Relaxed structures from a DFT study of the etch step (*Si)SiF3 + *Ge-F → *Si + *Ge + SiF4(g) (SiF4 leaving, with a neighbour's F; once the site has reacted with 2 F2) on Si0.5Ge0.5(100)-(2×1), with one F on each dimer atom

They can include metastable forms and reference structures, such as a clean host or a free molecule. Learned potentials proposed many of the starting structures, and made any amorphous part.

A slab (F8Ge28H16Si27), relaxed in r2SCAN+rVV10 with the first 32 atoms held:
79
Lattice="11.0667 0 0 0 11.0667 0 0 0 25" pbc="T T F"
H 3.6 0.84 6.01
H 9.12 0.84 6.01
H 4.7 1.92 6.02
H 10.26 1.95 6.04
H 0.81 3.58 6.04
H 6.37 3.6 6.02
H 1.93 4.68 6.03
H 7.48 4.72 6.05
H 9.13 6.33 6.04
H 3.58 6.37 6
H 4.72 7.49 6.04
H 10.24 7.5 6.04
H 0.83 9.1 6.05
H 6.34 9.12 6.04
H 1.93 10.23 6.02
H 7.47 10.22 6.02
Ge 2.77 0 6.96
Ge 8.3 0 6.96
Si 0 2.77 6.96
Ge 5.53 2.77 6.96
Ge 2.77 5.53 6.96
Si 8.3 5.53 6.96
Si 0 8.3 6.96
Si 5.53 8.3 6.96
Si 1.38 1.38 8.34
Ge 6.92 1.38 8.34
Si 4.15 4.15 8.34
Ge 9.68 4.15 8.34
Si 1.38 6.92 8.34
Si 6.92 6.92 8.34
Ge 4.15 9.68 8.34
Ge 9.68 9.68 8.34
Si 2.734 2.8 9.663
Si 0.037 5.518 9.697
Ge 5.532 5.535 9.717
Si 8.267 8.286 9.685
Si 5.538 11.056 9.701
Ge 0.002 0.039 9.767
Ge 8.335 2.735 9.789
Ge 2.752 8.286 9.75
Ge 4.112 1.382 11.001
Ge 9.662 6.899 11.024
Si 1.371 4.127 11.088
Si 6.923 4.157 11.056
Si 1.393 9.7 11.084
Ge 6.922 9.68 11.114
Si 9.718 1.396 11.234
Ge 4.175 6.924 11.221
Si 2.761 0.002 12.394
Ge 5.547 2.775 12.385
Si 8.247 5.499 12.405
Ge 11.029 8.345 12.411
Si 0.057 2.787 12.544
Ge 2.668 5.53 12.568
Si 5.565 8.335 12.612
Ge 8.34 11.022 12.61
Si 7.345 7.212 13.689
Si 1.41 1.304 13.844
Ge 9.726 4.29 13.842
Si 4.111 9.767 13.841
Ge 6.797 1.349 13.906
Ge 4.128 4.076 13.861
Ge 1.253 6.96 13.953
Si 9.684 9.558 13.963
F 5.289 5.161 14.67
Ge 2.232 8.892 15.044
Ge 8.353 2.753 15.112
Si 0.44 10.595 15.091
Si 4.995 0.422 15.156
Ge 3.254 2.169 15.167
Si 10.443 6.146 15.182
Ge 8.691 7.889 15.506
F 9.511 1.592 15.743
F 7.69 3.483 16.532
F 10.882 5.608 16.623
F 0.24 10.893 16.641
F 5.412 11.057 16.631
F 2.697 8.532 16.689
F 2.756 2.556 16.785

A slab (F8Ge28H16Si27), relaxed in r2SCAN+rVV10 with the first 32 atoms held:
79
Lattice="11.0667 0 0 0 11.0667 0 0 0 25" pbc="T T F"
H 3.6 0.84 6.01
H 9.12 0.84 6.01
H 4.7 1.92 6.02
H 10.26 1.95 6.04
H 0.81 3.58 6.04
H 6.37 3.6 6.02
H 1.93 4.68 6.03
H 7.48 4.72 6.05
H 9.13 6.33 6.04
H 3.58 6.37 6
H 4.72 7.49 6.04
H 10.24 7.5 6.04
H 0.83 9.1 6.05
H 6.34 9.12 6.04
H 1.93 10.23 6.02
H 7.47 10.22 6.02
Ge 2.77 0 6.96
Ge 8.3 0 6.96
Si 0 2.77 6.96
Ge 5.53 2.77 6.96
Ge 2.77 5.53 6.96
Si 8.3 5.53 6.96
Si 0 8.3 6.96
Si 5.53 8.3 6.96
Si 1.38 1.38 8.34
Ge 6.92 1.38 8.34
Si 4.15 4.15 8.34
Ge 9.68 4.15 8.34
Si 1.38 6.92 8.34
Si 6.92 6.92 8.34
Ge 4.15 9.68 8.34
Ge 9.68 9.68 8.34
Si 2.74 2.8 9.666
Si 0.042 5.519 9.72
Ge 5.525 5.543 9.717
Ge 2.723 8.309 9.733
Si 8.264 8.285 9.685
Si 5.544 11.051 9.73
Ge 0.004 0.034 9.76
Ge 8.351 2.721 9.765
Ge 4.122 1.408 11.027
Si 6.949 4.139 11.006
Ge 9.639 6.894 11.036
Si 1.406 4.129 11.11
Ge 6.905 9.627 11.147
Si 1.383 9.713 11.102
Si 9.727 1.385 11.212
Ge 4.121 6.951 11.178
Si 2.762 0.023 12.412
Ge 5.565 2.845 12.399
Si 8.202 5.504 12.389
Ge 11.029 8.323 12.426
Si 0.079 2.764 12.522
Ge 2.761 5.506 12.606
Si 5.511 8.276 12.622
Ge 8.345 11.01 12.577
Ge 9.71 4.24 13.775
Si 6.689 6.6 13.845
Ge 6.823 1.346 13.857
Si 1.475 1.379 13.872
Si 4.107 9.774 13.85
Ge 4.525 4.425 13.958
Ge 1.292 6.948 13.958
Si 9.698 9.593 13.962
Si 5.019 0.472 15.12
Ge 3.424 2.378 15.097
Ge 8.337 2.754 15.095
Si 10.502 6.016 15.141
Ge 8.619 7.631 15.078
Ge 2.236 8.9 15.072
Si 0.474 10.632 15.125
F 9.46 1.665 15.88
F 7.57 3.616 16.39
F 5.414 0.07 16.609
F 10.826 5.562 16.632
F 2.898 2.657 16.733
F 8.239 8.101 16.71
F 2.699 8.53 16.713
F 0.24 10.929 16.667

A slab (F8Ge28H16Si27), relaxed in r2SCAN+rVV10 with the first 32 atoms held:
79
Lattice="11.0667 0 0 0 11.0667 0 0 0 25" pbc="T T F"
H 3.6 0.84 6.01
H 9.12 0.84 6.01
H 4.7 1.92 6.02
H 10.26 1.95 6.04
H 0.81 3.58 6.04
H 6.37 3.6 6.02
H 1.93 4.68 6.03
H 7.48 4.72 6.05
H 9.13 6.33 6.04
H 3.58 6.37 6
H 4.72 7.49 6.04
H 10.24 7.5 6.04
H 0.83 9.1 6.05
H 6.34 9.12 6.04
H 1.93 10.23 6.02
H 7.47 10.22 6.02
Ge 2.77 0 6.96
Ge 8.3 0 6.96
Si 0 2.77 6.96
Ge 5.53 2.77 6.96
Ge 2.77 5.53 6.96
Si 8.3 5.53 6.96
Si 0 8.3 6.96
Si 5.53 8.3 6.96
Si 1.38 1.38 8.34
Ge 6.92 1.38 8.34
Si 4.15 4.15 8.34
Ge 9.68 4.15 8.34
Si 1.38 6.92 8.34
Si 6.92 6.92 8.34
Ge 4.15 9.68 8.34
Ge 9.68 9.68 8.34
Si 2.74 2.801 9.666
Si 0.041 5.519 9.72
Ge 5.525 5.543 9.718
Ge 2.723 8.308 9.733
Si 8.264 8.285 9.685
Si 5.544 11.051 9.73
Ge 0.004 0.033 9.76
Ge 8.351 2.721 9.764
Ge 4.122 1.409 11.027
Si 6.949 4.138 11.006
Ge 9.637 6.894 11.037
Si 1.406 4.131 11.11
Ge 6.904 9.626 11.147
Si 1.382 9.712 11.102
Si 9.727 1.385 11.211
Ge 4.12 6.951 11.179
Si 2.762 0.023 12.411
Ge 5.567 2.845 12.4
Si 8.201 5.502 12.391
Ge 11.029 8.322 12.426
Si 0.079 2.764 12.52
Ge 2.762 5.505 12.608
Si 5.512 8.275 12.622
Ge 8.345 11.009 12.576
Ge 9.712 4.237 13.776
Si 6.683 6.594 13.847
Si 4.107 9.775 13.85
Ge 6.825 1.346 13.857
Si 1.475 1.38 13.87
Ge 4.531 4.427 13.96
Ge 1.292 6.947 13.96
Si 9.696 9.591 13.961
Si 5.019 0.474 15.119
Ge 3.426 2.382 15.095
Ge 8.32 2.771 15.099
Si 10.499 6.016 15.142
Ge 8.614 7.629 15.078
Ge 2.236 8.901 15.073
Si 0.472 10.632 15.123
F 9.412 1.715 15.96
F 7.503 3.683 16.33
F 5.414 0.072 16.608
F 10.822 5.563 16.633
F 2.896 2.659 16.729
F 8.233 8.102 16.709
F 2.701 8.539 16.715
F 0.227 10.939 16.661
